Relaxed crystal structures

VP4 (C2/c), relaxed in PBEsol:
{"group": "C2/c", "cell": {"a": 5.211, "b": 10.891, "c": 5.748, "beta": 110.18}, "sites": [["V", "4e", 0, 0.9391, 0.25], ["P", "8f", 0.2257, 0.4091, 0.8248], ["P", "8f", 0.2735, 0.78, 0.1909]]}
